Relaxed structures: P3121 Se(10-10) on P63mc ZnO(10-10)

3 cells of Se(10-10) on 4 of ZnO(10-10), with [0001] along [0001]; the film is strained by +3.4% and −0.1% in the plane and −1.6% along its normal. The learned potential PET-MAD placed the film on the substrate, for up to three pairs of terminations. DFT then relaxed up to 6 Å on each side of the interface, with the rest of the substrate held and the rest of the film rigid, and the same atoms of each slab alone.

The interface (O64Se54Zn64), relaxed in r2SCAN+rVV10:
182
Lattice="0 5.2019 0 -12.9282 0 0 0 0 56" pbc="T T F"
O -11.315 3.217 6.609
O -8.083 3.217 6.609
O -4.851 3.217 6.609
O -1.619 3.217 6.609
Zn -11.319 5.027 6.933
Zn -8.087 5.027 6.933
Zn -4.855 5.027 6.933
Zn -1.623 5.027 6.933
Zn -9.699 2.608 7.411
Zn -6.467 2.608 7.411
Zn -3.235 2.608 7.411
Zn -0.003 2.608 7.411
O -9.703 0.644 7.538
O -6.471 0.644 7.538
O -3.239 0.644 7.538
O -0.007 0.644 7.538
O -9.697 3.235 9.368
O -6.465 3.235 9.368
O -3.233 3.235 9.368
O -0.001 3.235 9.368
Zn -9.698 5.194 9.441
Zn -6.465 5.194 9.441
Zn -3.233 5.194 9.441
Zn -0.002 5.194 9.441
O -11.313 0.644 10.317
O -8.081 0.644 10.317
O -4.849 0.644 10.317
O -1.617 0.644 10.317
Zn -11.313 2.624 10.285
Zn -8.081 2.624 10.285
Zn -4.849 2.624 10.285
Zn -1.617 2.624 10.285
Zn -11.312 0.002 12.171
Zn -8.08 0.002 12.171
Zn -4.848 0.002 12.171
Zn -1.616 0.002 12.171
O -11.312 3.228 12.171
O -8.08 3.228 12.171
O -4.848 3.228 12.171
O -1.616 3.228 12.171
O -9.696 0.627 13.104
O -6.464 0.627 13.104
O -3.232 0.627 13.104
O 0 0.627 13.104
Zn -9.696 2.603 13.104
Zn -6.464 2.603 13.104
Zn -3.232 2.603 13.104
Zn 0 2.603 13.104
Zn -9.696 0.002 14.97
Zn -6.464 0.002 14.97
Zn -3.232 0.002 14.97
Zn 0 0.002 14.97
O -9.696 3.228 14.97
O -6.464 3.228 14.97
O -3.232 3.228 14.97
O 0 3.228 14.97
O -11.312 0.627 15.903
O -8.08 0.627 15.903
O -4.848 0.627 15.903
O -1.616 0.627 15.903
Zn -11.312 2.603 15.903
Zn -8.08 2.603 15.903
Zn -4.848 2.603 15.903
Zn -1.616 2.603 15.903
Zn -11.312 0.002 17.769
Zn -8.08 0.002 17.769
Zn -4.848 0.002 17.769
Zn -1.616 0.002 17.769
O -11.312 3.228 17.769
O -8.08 3.228 17.769
O -4.848 3.228 17.769
O -1.616 3.228 17.769
O -9.696 0.627 18.702
O -6.464 0.627 18.702
O -3.232 0.627 18.702
O 0 0.627 18.702
Zn -9.696 2.603 18.702
Zn -6.464 2.603 18.702
Zn -3.232 2.603 18.702
Zn 0 2.603 18.702
Zn -9.696 0.002 20.568
Zn -6.464 0.002 20.568
Zn -3.232 0.002 20.568
Zn 0 0.002 20.568
O -9.696 3.228 20.568
O -6.464 3.228 20.568
O -3.232 3.228 20.568
O 0 3.228 20.568
O -11.312 0.627 21.501
O -8.08 0.627 21.501
O -4.848 0.627 21.501
O -1.616 0.627 21.501
Zn -11.312 2.603 21.501
Zn -8.08 2.603 21.501
Zn -4.848 2.603 21.501
Zn -1.616 2.603 21.501
Zn -11.308 0.008 23.383
Zn -8.101 0.012 23.382
Zn -4.863 0.009 23.374
Zn -1.598 0.011 23.375
O -11.31 3.229 23.373
O -8.105 3.235 23.359
O -4.849 3.233 23.356
O -1.584 3.236 23.358
Zn -6.482 2.586 24.219
Zn -3.207 2.586 24.213
O -12.921 0.624 24.307
O -9.703 0.618 24.332
O -6.478 0.625 24.294
O -3.233 0.627 24.255
Zn -12.917 2.589 24.302
Zn -9.705 2.586 24.293
O -6.465 3.234 26.104
O -3.218 3.236 26.091
Zn -6.478 0.005 26.222
Zn -3.234 0.011 26.167
Zn -0.019 0.011 26.229
O -12.923 3.222 26.193
O -9.673 3.215 26.186
Zn -9.709 0 26.261
Zn -4.839 2.441 26.708
Zn -8.044 2.459 26.917
O -4.842 0.617 27.024
O -1.646 0.631 27.03
Zn -11.289 2.486 26.978
Zn -1.621 2.506 26.97
O -11.337 0.608 27.096
O -8.083 0.595 27.106
Se -2.653 3.734 29.131
Se -11.598 3.842 29.226
Se -7.668 3.672 29.312
Se -6.086 0.186 29.891
Se -10.114 0.373 30.108
Se -1.361 0.295 30.178
Se -2.926 1.964 30.766
Se -7.367 1.872 30.935
Se -11.572 2.07 30.884
Se -9.43 3.704 32.876
Se -5.167 3.691 32.853
Se -0.862 3.703 32.867
Se -12.328 0.229 33.68
Se -7.983 0.225 33.732
Se -3.72 0.226 33.653
Se -9.461 1.952 34.515
Se -5.152 1.952 34.515
Se -0.842 1.952 34.515
Se -11.622 3.677 36.506
Se -7.312 3.677 36.506
Se -3.003 3.677 36.506
Se -10.213 0.215 37.347
Se -5.904 0.215 37.347
Se -1.595 0.215 37.347
Se -11.616 1.952 38.19
Se -7.306 1.952 38.19
Se -2.997 1.952 38.19
Se -9.467 3.677 40.181
Se -5.158 3.677 40.181
Se -0.848 3.677 40.181
Se -12.368 0.215 41.022
Se -8.059 0.215 41.022
Se -3.749 0.215 41.022
Se -9.461 1.952 41.865
Se -5.152 1.952 41.865
Se -0.842 1.952 41.865
Se -11.622 3.677 43.856
Se -7.312 3.677 43.856
Se -3.003 3.677 43.856
Se -10.213 0.215 44.697
Se -5.904 0.215 44.697
Se -1.595 0.215 44.697
Se -11.63 1.952 45.518
Se -7.321 1.952 45.518
Se -3.011 1.952 45.518
Se -9.495 3.718 47.62
Se -5.185 3.718 47.62
Se -0.876 3.718 47.62
Se -12.386 0.232 48.522
Se -8.077 0.232 48.522
Se -3.768 0.232 48.522
Se -9.459 1.985 49.273
Se -5.149 1.985 49.273
Se -0.84 1.985 49.273

The strained slab of P3121 Se(10-10) alone (Se54), relaxed in r2SCAN+rVV10:
54
Lattice="0 5.2019 0 -12.9282 0 0 0 0 33.6" pbc="T T F"
Se -11.566 3.629 6.773
Se -7.258 3.629 6.772
Se -2.946 3.629 6.771
Se -10.166 0.175 7.574
Se -5.857 0.174 7.571
Se -1.547 0.175 7.574
Se -11.601 1.919 8.431
Se -7.291 1.918 8.431
Se -2.983 1.919 8.43
Se -9.447 3.668 10.463
Se -5.139 3.668 10.463
Se -0.83 3.668 10.463
Se -12.311 0.196 11.294
Se -8.001 0.197 11.294
Se -3.692 0.197 11.294
Se -9.447 1.933 12.126
Se -5.137 1.933 12.126
Se -0.828 1.933 12.126
Se -11.607 3.658 14.116
Se -7.298 3.658 14.116
Se -2.988 3.658 14.116
Se -10.199 0.197 14.957
Se -5.889 0.197 14.957
Se -1.58 0.197 14.957
Se -11.601 1.933 15.8
Se -7.292 1.933 15.8
Se -2.982 1.933 15.8
Se -9.453 3.658 17.791
Se -5.143 3.658 17.791
Se -0.834 3.658 17.791
Se -12.354 0.197 18.632
Se -8.044 0.197 18.632
Se -3.735 0.197 18.632
Se -9.447 1.933 19.476
Se -5.137 1.933 19.476
Se -0.828 1.933 19.476
Se -11.607 3.658 21.466
Se -7.298 3.658 21.466
Se -2.988 3.658 21.466
Se -10.199 0.197 22.307
Se -5.889 0.197 22.307
Se -1.58 0.197 22.307
Se -11.616 1.933 23.128
Se -7.306 1.933 23.128
Se -2.997 1.933 23.128
Se -9.48 3.699 25.23
Se -5.171 3.699 25.23
Se -0.861 3.699 25.23
Se -12.372 0.213 26.132
Se -8.062 0.213 26.132
Se -3.753 0.213 26.132
Se -9.444 1.966 26.883
Se -5.135 1.966 26.883
Se -0.825 1.966 26.883
